Relaxed surfaces of PbV4O9 (P4/n)

Miller indices refer to the conventional cell with roughly a = 8.4 Å, c = 5.4 Å. A slab's termination, or an adsorbate's site, needn't be the most stable one. Unless it was free, the lattice is the bulk crystal's, which may come from another functional.

A (111) slab with OH added as an adsorbate (1 H, 37 O, 4 Pb and 16 V atoms, net moment 1 μB), relaxed in r2SCAN+U with the first 16 atoms held:
58
Lattice="9.8883 0 0 2.7729 9.4916 0 0 0 24.3251" pbc="T T F"
O 5.362 8.566 6.493
O 0.754 2.05 6.99
O 4.708 5.922 7.507
V 4.481 7.716 7.498
O 7.934 1.047 7.715
O 9.304 5.625 7.984
V 9.833 1.427 8.19
Pb 10.561 8.13 8.188
O 3.201 8.978 8.441
O 6.764 4.163 8.463
O 8.172 8.485 8.561
V 7.083 2.282 8.678
V 8.458 4.857 9.104
V 5.544 5.572 9.116
O 8.846 2.878 9.281
O 5.297 7.643 9.275
O 5.754 1.807 9.54
Pb 3.526 2.646 9.494
O 1.882 6.394 9.614
O 1.069 1.535 9.799
V 7.146 8.126 9.765
O 7.283 6.177 9.965
O 4.528 4.77 10.128
V 4.267 9.158 10.086
O 10.647 9.283 10.285
O 3.371 0.202 10.439
V 10.06 2.903 10.843
O 9.549 4.816 10.759
V 11.273 5.678 10.976
O 1.897 3.763 11.078
O 8.11 8.387 11.44
O 3.535 8.748 11.479
O 6.923 3.812 11.734
V 9.956 8.931 11.73
O 4.167 2.428 11.891
O 10.386 7.074 12.008
V 4.361 0.478 12.111
O 9.545 2.18 12.202
Pb 7.921 5.961 12.337
O 5.709 6.803 12.344
O 2.591 5.71 12.545
O 6.237 0.987 12.592
V 5.873 3.023 12.706
V 2.975 3.737 12.738
V 4.35 6.325 13.159
O 3.449 0.098 13.37
O 4.664 4.432 13.379
O 11.008 9.114 13.36
V 11.492 7.164 13.62
Pb 0.846 0.567 13.708
O 2.114 2.975 13.859
O 3.483 7.526 14.132
V 7.252 0.989 14.38
O 6.666 2.64 14.354
O 10.643 6.537 14.793
O 8.903 1.31 15.21
O 6.331 0.194 15.375
H 8.958 2.105 15.751

A (111) slab with OH added as an adsorbate (1 H, 37 O, 4 Pb and 16 V atoms, net moment 1 μB), relaxed in r2SCAN+U with the first 16 atoms held:
58
Lattice="9.8883 0 0 2.7729 9.4916 0 0 0 24.3251" pbc="T T F"
O 5.362 8.566 6.493
O 0.754 2.05 6.99
O 4.708 5.922 7.507
V 4.481 7.716 7.498
O 7.934 1.047 7.715
O 9.304 5.625 7.984
V 9.833 1.427 8.19
Pb 10.561 8.13 8.188
O 3.201 8.978 8.441
O 6.764 4.163 8.463
O 8.172 8.485 8.561
V 7.083 2.282 8.678
V 8.458 4.857 9.104
V 5.544 5.572 9.116
O 8.846 2.878 9.281
O 5.297 7.643 9.275
O 5.744 1.812 9.528
Pb 3.527 2.629 9.478
O 1.886 6.37 9.569
O 1.064 1.532 9.802
V 7.148 8.131 9.77
O 7.286 6.176 9.969
O 4.53 4.763 10.125
V 4.263 9.149 10.091
O 10.646 9.301 10.283
O 3.372 0.208 10.445
V 10.057 2.898 10.84
O 9.55 4.812 10.756
V 11.281 5.673 10.941
O 1.9 3.751 11.07
O 8.116 8.387 11.451
O 3.524 8.693 11.458
V 9.966 8.949 11.733
O 6.873 3.809 11.811
O 4.189 2.438 11.936
O 10.389 7.069 11.959
V 4.358 0.48 12.129
O 9.522 2.186 12.196
Pb 7.975 6.004 12.339
O 5.729 6.822 12.335
O 2.629 5.721 12.485
O 6.212 1.044 12.575
V 2.97 3.749 12.721
V 5.838 3.076 12.83
V 4.357 6.367 13.132
O 11.049 9.067 13.336
O 3.463 0.101 13.392
O 4.682 4.444 13.382
V 11.498 7.14 13.577
Pb 0.724 0.615 13.773
O 2.089 3.053 13.859
O 3.483 7.513 14.135
O 6.649 2.801 14.278
V 7.185 0.9 14.379
O 10.632 6.479 14.72
O 8.885 1.374 15.18
O 6.264 0.111 15.383
H 8.938 2.228 15.619

A (111) slab with O added as an adsorbate (37 O, 4 Pb and 16 V atoms), relaxed in r2SCAN+U with the first 16 atoms held:
57
Lattice="9.8883 0 0 2.7729 9.4916 0 0 0 24.3251" pbc="T T F"
O 5.362 8.566 6.493
O 0.754 2.05 6.99
O 4.708 5.922 7.507
V 4.481 7.716 7.498
O 7.934 1.047 7.715
O 9.304 5.625 7.984
V 9.833 1.427 8.19
Pb 10.561 8.13 8.188
O 3.201 8.978 8.441
O 6.764 4.163 8.463
O 8.172 8.485 8.561
V 7.083 2.282 8.678
V 8.458 4.857 9.104
V 5.544 5.572 9.116
O 8.846 2.878 9.281
O 5.297 7.643 9.275
O 5.731 1.811 9.507
Pb 3.521 2.628 9.461
O 1.894 6.368 9.568
O 1.068 1.536 9.799
V 7.144 8.131 9.767
O 7.285 6.175 9.97
O 4.528 4.76 10.121
V 4.264 9.152 10.094
O 10.64 9.31 10.264
O 3.375 0.21 10.446
V 10.063 2.898 10.841
O 9.555 4.813 10.756
V 11.288 5.676 10.942
O 1.905 3.755 11.069
O 8.106 8.378 11.453
O 3.526 8.712 11.464
V 9.945 8.96 11.711
O 6.871 3.789 11.768
O 4.199 2.438 11.914
O 10.391 7.079 11.946
V 4.369 0.484 12.128
O 9.545 2.185 12.204
Pb 7.983 6.008 12.335
O 5.723 6.824 12.342
O 6.223 1.052 12.55
O 2.638 5.725 12.493
V 2.988 3.75 12.71
V 5.85 3.056 12.792
V 4.363 6.366 13.153
O 10.994 9.093 13.305
O 3.486 0.119 13.405
O 4.709 4.426 13.368
V 11.501 7.17 13.563
Pb 0.776 0.68 13.834
O 2.115 3.035 13.843
O 3.484 7.535 14.125
O 6.694 2.778 14.241
V 7.402 1.007 14.408
O 10.631 6.519 14.706
O 8.872 1.341 15.135
O 6.488 0.246 15.443

A (111) slab with O2H added as an adsorbate (1 H, 38 O, 4 Pb and 16 V atoms, net moment 1 μB), relaxed in r2SCAN+U with the first 16 atoms held:
59
Lattice="9.8883 0 0 2.7729 9.4916 0 0 0 24.3251" pbc="T T F"
O 5.362 8.566 6.493
O 0.754 2.05 6.99
O 4.708 5.922 7.507
V 4.481 7.716 7.498
O 7.934 1.047 7.715
O 9.304 5.625 7.984
V 9.833 1.427 8.19
Pb 10.561 8.13 8.188
O 3.201 8.978 8.441
O 6.764 4.163 8.463
O 8.172 8.485 8.561
V 7.083 2.282 8.678
V 8.458 4.857 9.104
V 5.544 5.572 9.116
O 8.846 2.878 9.281
O 5.297 7.643 9.275
O 5.748 1.812 9.53
Pb 3.528 2.669 9.485
O 11.761 6.413 9.639
O 1.077 1.538 9.79
V 7.146 8.12 9.76
O 7.277 6.169 9.968
O 4.535 4.775 10.137
V 4.272 9.168 10.076
O 10.638 9.271 10.303
O 3.374 0.211 10.404
V 10.065 2.907 10.84
O 9.54 4.82 10.766
V 11.261 5.687 10.997
O 1.897 3.774 11.076
O 8.09 8.379 11.437
O 3.556 8.785 11.494
V 9.936 8.935 11.749
O 6.932 3.795 11.836
O 4.151 2.429 11.885
O 10.379 7.077 12.039
V 4.339 0.481 12.079
O 9.577 2.169 12.194
Pb 7.905 5.951 12.35
O 5.685 6.776 12.356
O 6.188 0.976 12.544
O 2.574 5.705 12.571
V 2.962 3.73 12.745
V 5.853 2.979 12.761
V 4.335 6.3 13.186
O 3.362 0.105 13.309
O 4.642 4.414 13.413
O 10.946 9.12 13.425
Pb 0.93 0.506 13.661
V 11.472 7.167 13.653
O 2.102 2.951 13.855
O 3.474 7.528 14.141
O 6.539 2.514 14.429
V 7.048 0.816 14.5
O 10.637 6.524 14.828
O 8.687 9.419 15.133
O 9.174 1.82 15.352
H 8.874 2.679 15.685
O 8.214 0.898 15.912

A (111) slab with O2H added as an adsorbate (1 H, 38 O, 4 Pb and 16 V atoms, net moment 1 μB), relaxed in r2SCAN+U with the first 16 atoms held:
59
Lattice="9.8883 0 0 2.7729 9.4916 0 0 0 24.3251" pbc="T T F"
O 5.362 8.566 6.493
O 0.754 2.05 6.99
O 4.708 5.922 7.507
V 4.481 7.716 7.498
O 7.934 1.047 7.715
O 9.304 5.625 7.984
V 9.833 1.427 8.19
Pb 10.561 8.13 8.188
O 3.201 8.978 8.441
O 6.764 4.163 8.463
O 8.172 8.485 8.561
V 7.083 2.282 8.678
V 8.458 4.857 9.104
V 5.544 5.572 9.116
O 8.846 2.878 9.281
O 5.297 7.643 9.275
O 5.746 1.81 9.527
Pb 3.529 2.665 9.477
O 1.881 6.41 9.628
O 1.077 1.54 9.788
V 7.144 8.121 9.759
O 7.279 6.171 9.967
O 4.533 4.772 10.133
V 4.27 9.171 10.082
O 10.636 9.277 10.297
O 3.374 0.213 10.402
V 10.068 2.908 10.838
O 9.546 4.819 10.761
V 11.268 5.685 10.985
O 1.901 3.772 11.066
O 8.084 8.379 11.441
O 3.557 8.804 11.503
V 9.932 8.931 11.74
O 6.935 3.794 11.803
O 4.163 2.431 11.878
O 10.381 7.076 12.021
V 4.327 0.483 12.081
O 9.578 2.174 12.197
Pb 7.908 5.958 12.345
O 5.692 6.782 12.358
O 6.184 0.974 12.555
O 2.584 5.704 12.558
V 5.869 2.986 12.745
V 2.972 3.729 12.732
V 4.341 6.303 13.187
O 3.336 0.122 13.301
O 4.653 4.411 13.404
O 10.949 9.114 13.405
V 11.477 7.161 13.636
Pb 0.895 0.546 13.697
O 2.111 2.941 13.834
O 3.474 7.522 14.137
O 6.623 2.545 14.399
V 7.052 0.813 14.469
O 10.632 6.518 14.802
O 8.705 9.434 15.149
H 8.566 2.763 15.214
O 9.173 2.007 15.343
O 8.279 0.98 15.812

A (111) slab with O2H added as an adsorbate (1 H, 38 O, 4 Pb and 16 V atoms, net moment 1 μB), relaxed in r2SCAN+U with the first 16 atoms held:
59
Lattice="9.8883 0 0 2.7729 9.4916 0 0 0 24.3251" pbc="T T F"
O 5.362 8.566 6.493
O 0.754 2.05 6.99
O 4.708 5.922 7.507
V 4.481 7.716 7.498
O 7.934 1.047 7.715
O 9.304 5.625 7.984
V 9.833 1.427 8.19
Pb 10.561 8.13 8.188
O 3.201 8.978 8.441
O 6.764 4.163 8.463
O 8.172 8.485 8.561
V 7.083 2.282 8.678
V 8.458 4.857 9.104
V 5.544 5.572 9.116
O 8.846 2.878 9.281
O 5.297 7.643 9.275
O 5.747 1.806 9.528
Pb 3.528 2.659 9.479
O 1.885 6.406 9.624
O 1.075 1.538 9.792
V 7.146 8.122 9.762
O 7.282 6.174 9.962
O 4.528 4.773 10.13
V 4.272 9.171 10.08
O 10.641 9.273 10.283
O 3.373 0.21 10.415
V 10.065 2.908 10.843
O 9.549 4.819 10.759
V 11.271 5.683 10.981
O 1.901 3.77 11.072
O 8.086 8.384 11.443
O 3.563 8.802 11.506
O 6.939 3.8 11.722
V 9.938 8.927 11.728
O 4.168 2.423 11.874
O 10.374 7.067 12.017
V 4.337 0.479 12.094
O 9.57 2.185 12.206
Pb 7.918 5.938 12.341
O 5.704 6.8 12.323
O 2.591 5.716 12.55
O 6.208 0.975 12.578
V 5.886 3.005 12.692
V 2.987 3.739 12.727
V 4.356 6.32 13.149
O 3.354 0.11 13.317
O 10.978 9.119 13.339
O 4.679 4.433 13.361
V 11.492 7.183 13.62
Pb 0.897 0.518 13.676
O 2.147 2.97 13.854
O 3.497 7.548 14.11
O 6.664 2.613 14.331
V 7.125 0.912 14.433
O 10.664 6.58 14.819
O 6.036 0.059 15.197
O 8.702 0.759 15.418
O 8.069 1.548 16.441
H 7.8 0.859 17.072

A (111) slab with OH added as an adsorbate (1 H, 37 O, 4 Pb and 16 V atoms, net moment 1 μB), relaxed in r2SCAN+U with the first 16 atoms held:
58
Lattice="9.8883 0 0 2.7729 9.4916 0 0 0 24.3251" pbc="T T F"
O 5.362 8.566 6.493
O 0.754 2.05 6.99
O 4.708 5.922 7.507
V 4.481 7.716 7.498
O 7.934 1.047 7.715
O 9.304 5.625 7.984
V 9.833 1.427 8.19
Pb 10.561 8.13 8.188
O 3.201 8.978 8.441
O 6.764 4.163 8.463
O 8.172 8.485 8.561
V 7.083 2.282 8.678
V 8.458 4.857 9.104
V 5.544 5.572 9.116
O 8.846 2.878 9.281
O 5.297 7.643 9.275
O 5.754 1.802 9.532
Pb 3.535 2.671 9.487
O 11.767 6.44 9.727
O 1.081 1.553 9.778
V 7.143 8.114 9.756
O 7.274 6.169 9.964
O 4.535 4.744 10.109
V 4.267 9.187 10.072
O 10.61 9.2 10.33
O 3.37 0.209 10.39
V 10.064 2.919 10.836
O 9.538 4.827 10.78
O 1.899 3.769 11.089
V 11.286 5.678 11.071
O 8.048 8.35 11.456
O 3.53 8.915 11.505
O 6.923 3.783 11.759
V 9.932 8.863 11.785
O 4.151 2.403 11.897
V 4.276 0.455 12.078
O 10.329 7.012 12.128
O 9.554 2.182 12.185
O 5.427 6.756 12.154
Pb 7.882 5.926 12.344
O 6.136 0.917 12.544
V 5.885 2.969 12.737
O 2.593 5.684 12.667
V 2.958 3.733 12.75
O 3.247 0.06 13.268
O 4.666 4.404 13.381
V 4.596 6.248 13.45
O 11.005 9.109 13.413
Pb 0.84 0.494 13.615
V 11.525 7.153 13.682
O 2.111 2.946 13.859
O 3.531 7.561 14.011
V 6.878 0.784 14.347
O 6.636 2.578 14.371
O 5.842 6.306 14.74
O 10.797 6.569 14.953
H 6.06 7.169 15.114
O 8.694 9.366 15.23

A (111) slab with OH added as an adsorbate (1 H, 37 O, 4 Pb and 16 V atoms, net moment 1 μB), relaxed in r2SCAN+U with the first 16 atoms held:
58
Lattice="9.8883 0 0 2.7729 9.4916 0 0 0 24.3251" pbc="T T F"
O 5.362 8.566 6.493
O 0.754 2.05 6.99
O 4.708 5.922 7.507
V 4.481 7.716 7.498
O 7.934 1.047 7.715
O 9.304 5.625 7.984
V 9.833 1.427 8.19
Pb 10.561 8.13 8.188
O 3.201 8.978 8.441
O 6.764 4.163 8.463
O 8.172 8.485 8.561
V 7.083 2.282 8.678
V 8.458 4.857 9.104
V 5.544 5.572 9.116
O 8.846 2.878 9.281
O 5.297 7.643 9.275
O 5.755 1.806 9.536
Pb 3.532 2.671 9.479
O 11.768 6.438 9.708
O 1.079 1.549 9.779
V 7.141 8.117 9.754
O 7.276 6.171 9.96
O 4.536 4.74 10.107
V 4.268 9.184 10.072
O 10.622 9.22 10.319
O 3.367 0.214 10.389
V 10.064 2.915 10.836
O 9.535 4.823 10.784
O 1.901 3.765 11.074
V 11.282 5.68 11.056
O 8.051 8.365 11.449
O 3.535 8.903 11.508
O 6.919 3.799 11.797
V 9.932 8.881 11.769
O 4.155 2.417 11.91
V 4.278 0.466 12.076
O 10.331 7.033 12.101
O 9.554 2.172 12.182
O 5.446 6.76 12.173
Pb 7.898 5.94 12.337
O 6.139 0.93 12.543
O 2.582 5.683 12.631
V 2.955 3.746 12.743
V 5.88 2.977 12.763
O 3.258 0.055 13.268
O 4.659 4.418 13.422
O 11.008 9.101 13.405
V 4.641 6.256 13.487
Pb 0.829 0.482 13.615
V 11.535 7.142 13.653
O 2.096 2.96 13.841
O 3.537 7.537 14.024
V 6.872 0.767 14.345
O 6.623 2.56 14.398
O 5.909 6.349 14.747
O 10.791 6.55 14.912
H 6.239 7.215 15.021
O 8.681 9.329 15.202

A (111) slab (36 O, 4 Pb and 16 V atoms), relaxed in r2SCAN+U with the first 16 atoms held:
56
Lattice="9.8883 0 0 2.7729 9.4916 0 0 0 24.3251" pbc="T T F"
O 5.362 8.566 6.493
O 0.754 2.05 6.99
O 4.708 5.922 7.507
V 4.481 7.716 7.498
O 7.934 1.047 7.715
O 9.304 5.625 7.984
V 9.833 1.427 8.19
Pb 10.561 8.13 8.188
O 3.201 8.978 8.441
O 6.764 4.163 8.463
O 8.172 8.485 8.561
V 7.083 2.282 8.678
V 8.458 4.857 9.104
V 5.544 5.572 9.116
O 8.846 2.878 9.281
O 5.297 7.643 9.275
O 5.745 1.803 9.521
Pb 3.534 2.675 9.481
O 11.763 6.423 9.642
O 1.077 1.539 9.787
V 7.148 8.116 9.761
O 7.282 6.172 9.956
O 4.523 4.779 10.13
V 4.274 9.177 10.074
O 10.636 9.254 10.314
O 3.369 0.213 10.389
V 10.066 2.911 10.839
O 9.546 4.82 10.763
V 11.266 5.686 10.995
O 1.898 3.776 11.072
O 8.074 8.382 11.445
O 3.578 8.834 11.521
O 6.92 3.814 11.707
V 9.942 8.91 11.761
O 4.163 2.423 11.879
O 10.366 7.057 12.048
V 4.294 0.479 12.072
O 9.569 2.176 12.193
O 5.701 6.793 12.312
Pb 7.91 5.919 12.353
O 6.144 0.951 12.56
O 2.598 5.718 12.552
V 5.899 3.023 12.721
V 2.986 3.739 12.729
V 4.361 6.315 13.154
O 3.269 0.109 13.27
O 4.68 4.435 13.371
O 11.015 9.11 13.393
Pb 0.882 0.47 13.644
V 11.501 7.169 13.644
O 2.138 2.973 13.848
O 3.511 7.55 14.118
V 6.958 0.875 14.338
O 6.732 2.67 14.33
O 10.694 6.546 14.845
O 6.072 0.023 15.337
